Relaxed structures: Au4Ga3Sb3

In Au4Ga3Sb3, one Au atom in 12 (site 3 of 4) was replaced by Zn, Ag or In. All runs used one cell of 30 atoms, in which the atoms and the lattice relaxed.

Au4Ga3Sb3 (P3m1), relaxed in r2SCAN:
{"group": "P3m1", "cell": {"a": 4.416, "c": 13.095}, "sites": [["Au", "1a", 0, 0, 0.0003], ["Au", "1a", 0, 0, 0.7712], ["Au", "1c", "2/3", "1/3", 0.2887], ["Au", "1c", "2/3", "1/3", 0.5129], ["Ga", "1a", 0, 0, 0.2238], ["Ga", "1a", 0, 0, 0.5744], ["Ga", "1c", "2/3", "1/3", 0.7105], ["Sb", "1b", "1/3", "2/3", 0.4074], ["Sb", "1b", "1/3", "2/3", 0.8732], ["Sb", "1c", "2/3", "1/3", 0.0797]]}

Au4Ga3Sb3 (P3m1), relaxed in PBEsol:
{"group": "P3m1", "cell": {"a": 4.396, "c": 12.958}, "sites": [["Au", "1a", 0, 0, 0.7725], ["Au", "1a", 0, 0, 0.9994], ["Au", "1c", "2/3", "1/3", 0.2889], ["Au", "1c", "2/3", "1/3", 0.5117], ["Ga", "1a", 0, 0, 0.2249], ["Ga", "1a", 0, 0, 0.5739], ["Ga", "1c", "2/3", "1/3", 0.7109], ["Sb", "1b", "1/3", "2/3", 0.405], ["Sb", "1b", "1/3", "2/3", 0.8767], ["Sb", "1c", "2/3", "1/3", 0.0781]]}

Au4Ga3Sb3 (P3m1), relaxed in HSE06:
{"group": "P3m1", "cell": {"a": 4.432, "c": 13.022}, "sites": [["Au", "1a", 0, 0, 0.2266], ["Au", "1a", 0, 0, 0.9988], ["Au", "1c", "2/3", "1/3", 0.4891], ["Au", "1c", "2/3", "1/3", 0.7115], ["Ga", "1a", 0, 0, 0.4256], ["Ga", "1a", 0, 0, 0.7775], ["Ga", "1c", "2/3", "1/3", 0.2891], ["Sb", "1b", "1/3", "2/3", 0.1271], ["Sb", "1b", "1/3", "2/3", 0.5916], ["Sb", "1c", "2/3", "1/3", 0.9211]]}

Zn substituting for Au (site 3 of 4) in Au4Ga3Sb3 (P3m1), 1 in 12, relaxed in r2SCAN:
{"group": "P31m", "cell": {"a": 7.639, "c": 13.089}, "sites": [["Au", "1a", 0, 0, 0.7115], ["Au", "2b", "1/3", "2/3", 0.4848], ["Au", "2b", "1/3", "2/3", 0.7085], ["Au", "3c", 0, 0.6657, 0.999], ["Au", "3c", 0, 0.6696, 0.229], ["Ga", "1a", 0, 0, 0.2981], ["Ga", "2b", "1/3", "2/3", 0.2878], ["Ga", "3c", 0, 0.6659, 0.7752], ["Ga", "3c", 0, 0.6695, 0.4261], ["Sb", "1a", 0, 0, 0.9222], ["Sb", "2b", "1/3", "2/3", 0.9181], ["Sb", "3c", 0, 0.3308, 0.5926], ["Sb", "3c", 0, 0.3359, 0.1268], ["Zn", "1a", 0, 0, 0.4976]]}

Zn substituting for Au (site 3 of 4) in Au4Ga3Sb3 (P3m1), 1 in 12, relaxed in PBEsol:
{"group": "P31m", "cell": {"a": 7.614, "c": 12.919}, "sites": [["Au", "1a", 0, 0, 0.7091], ["Au", "2b", "1/3", "2/3", 0.4866], ["Au", "2b", "1/3", "2/3", 0.7097], ["Au", "3c", 0, 0.6665, 0.9996], ["Au", "3c", 0, 0.669, 0.2276], ["Ga", "1a", 0, 0, 0.2952], ["Ga", "2b", "1/3", "2/3", 0.2875], ["Ga", "3c", 0, 0.6663, 0.7736], ["Ga", "3c", 0, 0.6694, 0.427], ["Sb", "1a", 0, 0, 0.9225], ["Sb", "2b", "1/3", "2/3", 0.9214], ["Sb", "3c", 0, 0.3323, 0.5953], ["Sb", "3c", 0, 0.3351, 0.1237], ["Zn", "1a", 0, 0, 0.4966]]}

Zn substituting for Au (site 3 of 4) in Au4Ga3Sb3 (P3m1), 1 in 12, relaxed in HSE06:
{"group": "P31m", "cell": {"a": 7.672, "c": 13.032}, "sites": [["Au", "1a", 0, 0, 0.7122], ["Au", "2b", "1/3", "2/3", 0.4873], ["Au", "2b", "1/3", "2/3", 0.709], ["Au", "3c", 0, 0.6655, 0.9981], ["Au", "3c", 0, 0.6693, 0.2262], ["Ga", "1a", 0, 0, 0.2956], ["Ga", "2b", "1/3", "2/3", 0.2873], ["Ga", "3c", 0, 0.6661, 0.7762], ["Ga", "3c", 0, 0.6662, 0.4255], ["Sb", "1a", 0, 0, 0.9238], ["Sb", "2b", "1/3", "2/3", 0.9193], ["Sb", "3c", 0, 0.3312, 0.593], ["Sb", "3c", 0, 0.3359, 0.1267], ["Zn", "1a", 0, 0, 0.4991]]}

Zn substituting for Au (site 3 of 4) in Au4Ga3Sb3 (P3m1), 1 in 12, relaxed in HISS:
{"group": "P31m", "cell": {"a": 7.635, "c": 13.015}, "sites": [["Au", "1a", 0, 0, 0.2872], ["Au", "2b", "1/3", "2/3", 0.2924], ["Au", "2b", "1/3", "2/3", 0.513], ["Au", "3c", 0, 0.3303, 0.7739], ["Au", "3c", 0, 0.3351, 0.0018], ["Ga", "1a", 0, 0, 0.7023], ["Ga", "2b", "1/3", "2/3", 0.7121], ["Ga", "3c", 0, 0.3333, 0.5755], ["Ga", "3c", 0, 0.3339, 0.2209], ["Sb", "1a", 0, 0, 0.0772], ["Sb", "2b", "1/3", "2/3", 0.0834], ["Sb", "3c", 0, 0.6634, 0.8711], ["Sb", "3c", 0, 0.6698, 0.4091], ["Zn", "1a", 0, 0, 0.5005]]}

Ag substituting for Au (site 3 of 4) in Au4Ga3Sb3 (P3m1), 1 in 12, relaxed in r2SCAN:
{"group": "P31m", "cell": {"a": 7.651, "c": 13.109}, "sites": [["Ag", "1a", 0, 0, 0.5071], ["Au", "1a", 0, 0, 0.2876], ["Au", "2b", "1/3", "2/3", 0.2894], ["Au", "2b", "1/3", "2/3", 0.514], ["Au", "3c", 0, 0.3333, 0.772], ["Au", "3c", 0, 0.3339, 0.0008], ["Ga", "1a", 0, 0, 0.7071], ["Ga", "2b", "1/3", "2/3", 0.7112], ["Ga", "3c", 0, 0.3333, 0.2247], ["Ga", "3c", 0, 0.3346, 0.5751], ["Sb", "1a", 0, 0, 0.0785], ["Sb", "2b", "1/3", "2/3", 0.0804], ["Sb", "3c", 0, 0.6648, 0.4056], ["Sb", "3c", 0, 0.6667, 0.8738]]}

Ag substituting for Au (site 3 of 4) in Au4Ga3Sb3 (P3m1), 1 in 12, relaxed in PBEsol:
{"group": "P31m", "cell": {"a": 7.616, "c": 12.965}, "sites": [["Ag", "1a", 0, 0, 0.5069], ["Au", "1a", 0, 0, 0.2882], ["Au", "2b", "1/3", "2/3", 0.2896], ["Au", "2b", "1/3", "2/3", 0.5125], ["Au", "3c", 0, 0.3333, 0.7732], ["Au", "3c", 0, 0.3339, 0.9997], ["Ga", "1a", 0, 0, 0.708], ["Ga", "2b", "1/3", "2/3", 0.7114], ["Ga", "3c", 0, 0.3334, 0.2255], ["Ga", "3c", 0, 0.3341, 0.5745], ["Sb", "1a", 0, 0, 0.0772], ["Sb", "2b", "1/3", "2/3", 0.0786], ["Sb", "3c", 0, 0.6657, 0.404], ["Sb", "3c", 0, 0.6668, 0.8769]]}

Ag substituting for Au (site 3 of 4) in Au4Ga3Sb3 (P3m1), 1 in 12, relaxed in HSE06:
{"group": "P31m", "cell": {"a": 7.682, "c": 13.033}, "sites": [["Ag", "1a", 0, 0, 0.5064], ["Au", "1a", 0, 0, 0.2875], ["Au", "2b", "1/3", "2/3", 0.2893], ["Au", "2b", "1/3", "2/3", 0.5115], ["Au", "3c", 0, 0.3337, 0.7743], ["Au", "3c", 0, 0.334, 0.0015], ["Ga", "1a", 0, 0, 0.709], ["Ga", "2b", "1/3", "2/3", 0.7116], ["Ga", "3c", 0, 0.3333, 0.2234], ["Ga", "3c", 0, 0.3359, 0.5752], ["Sb", "1a", 0, 0, 0.0775], ["Sb", "2b", "1/3", "2/3", 0.0794], ["Sb", "3c", 0, 0.6652, 0.4061], ["Sb", "3c", 0, 0.667, 0.8735]]}

Ag substituting for Au (site 3 of 4) in Au4Ga3Sb3 (P3m1), 1 in 12, relaxed in HISS:
{"group": "P31m", "cell": {"a": 7.652, "c": 13.002}, "sites": [["Ag", "1a", 0, 0, 0.4937], ["Au", "1a", 0, 0, 0.7125], ["Au", "2b", "1/3", "2/3", 0.4887], ["Au", "2b", "1/3", "2/3", 0.7103], ["Au", "3c", 0, 0.6659, 0.998], ["Au", "3c", 0, 0.6663, 0.2253], ["Ga", "1a", 0, 0, 0.2916], ["Ga", "2b", "1/3", "2/3", 0.2891], ["Ga", "3c", 0, 0.6636, 0.424], ["Ga", "3c", 0, 0.6667, 0.7785], ["Sb", "1a", 0, 0, 0.9214], ["Sb", "2b", "1/3", "2/3", 0.919], ["Sb", "3c", 0, 0.333, 0.1284], ["Sb", "3c", 0, 0.3349, 0.5927]]}

In substituting for Au (site 3 of 4) in Au4Ga3Sb3 (P3m1), 1 in 12, relaxed in r2SCAN:
{"group": "P31m", "cell": {"a": 7.696, "c": 13.161}, "sites": [["Au", "1a", 0, 0, 0.2884], ["Au", "2b", "1/3", "2/3", 0.2851], ["Au", "2b", "1/3", "2/3", 0.5116], ["Au", "3c", 0, 0.3334, 0.0027], ["Au", "3c", 0, 0.3376, 0.7736], ["Ga", "1a", 0, 0, 0.7261], ["Ga", "2b", "1/3", "2/3", 0.7119], ["Ga", "3c", 0, 0.3316, 0.2235], ["Ga", "3c", 0, 0.3546, 0.5777], ["In", "1a", 0, 0, 0.5135], ["Sb", "1a", 0, 0, 0.0779], ["Sb", "2b", "1/3", "2/3", 0.0768], ["Sb", "3c", 0, 0.6577, 0.3966], ["Sb", "3c", 0, 0.6686, 0.8758]]}

In substituting for Au (site 3 of 4) in Au4Ga3Sb3 (P3m1), 1 in 12, relaxed in PBEsol:
{"group": "P31m", "cell": {"a": 7.67, "c": 12.982}, "sites": [["Au", "1a", 0, 0, 0.71], ["Au", "2b", "1/3", "2/3", 0.4899], ["Au", "2b", "1/3", "2/3", 0.7147], ["Au", "3c", 0, 0.6629, 0.2254], ["Au", "3c", 0, 0.6667, 0.9985], ["Ga", "1a", 0, 0, 0.272], ["Ga", "2b", "1/3", "2/3", 0.2874], ["Ga", "3c", 0, 0.6455, 0.4233], ["Ga", "3c", 0, 0.6688, 0.7762], ["In", "1a", 0, 0, 0.4858], ["Sb", "1a", 0, 0, 0.9233], ["Sb", "2b", "1/3", "2/3", 0.925], ["Sb", "3c", 0, 0.3324, 0.1214], ["Sb", "3c", 0, 0.3422, 0.6049]]}

In substituting for Au (site 3 of 4) in Au4Ga3Sb3 (P3m1), 1 in 12, relaxed in HSE06:
{"group": "P31m", "cell": {"a": 7.729, "c": 13.077}, "sites": [["Au", "1a", 0, 0, 0.2874], ["Au", "2b", "1/3", "2/3", 0.2854], ["Au", "2b", "1/3", "2/3", 0.5095], ["Au", "3c", 0, 0.3338, 0.0037], ["Au", "3c", 0, 0.3366, 0.7759], ["Ga", "1a", 0, 0, 0.7265], ["Ga", "2b", "1/3", "2/3", 0.713], ["Ga", "3c", 0, 0.3319, 0.2226], ["Ga", "3c", 0, 0.3561, 0.5777], ["In", "1a", 0, 0, 0.5117], ["Sb", "1a", 0, 0, 0.0759], ["Sb", "2b", "1/3", "2/3", 0.076], ["Sb", "3c", 0, 0.6583, 0.3967], ["Sb", "3c", 0, 0.6677, 0.8756]]}

In substituting for Au (site 3 of 4) in Au4Ga3Sb3 (P3m1), 1 in 12, relaxed in HISS:
{"group": "P31m", "cell": {"a": 7.694, "c": 13.057}, "sites": [["Au", "1a", 0, 0, 0.7127], ["Au", "2b", "1/3", "2/3", 0.491], ["Au", "2b", "1/3", "2/3", 0.7138], ["Au", "3c", 0, 0.6634, 0.2236], ["Au", "3c", 0, 0.6661, 0.9957], ["Ga", "1a", 0, 0, 0.2751], ["Ga", "2b", "1/3", "2/3", 0.2881], ["Ga", "3c", 0, 0.6436, 0.4213], ["Ga", "3c", 0, 0.6677, 0.7788], ["In", "1a", 0, 0, 0.4885], ["Sb", "1a", 0, 0, 0.9231], ["Sb", "2b", "1/3", "2/3", 0.9224], ["Sb", "3c", 0, 0.3321, 0.1262], ["Sb", "3c", 0, 0.3408, 0.6023]]}
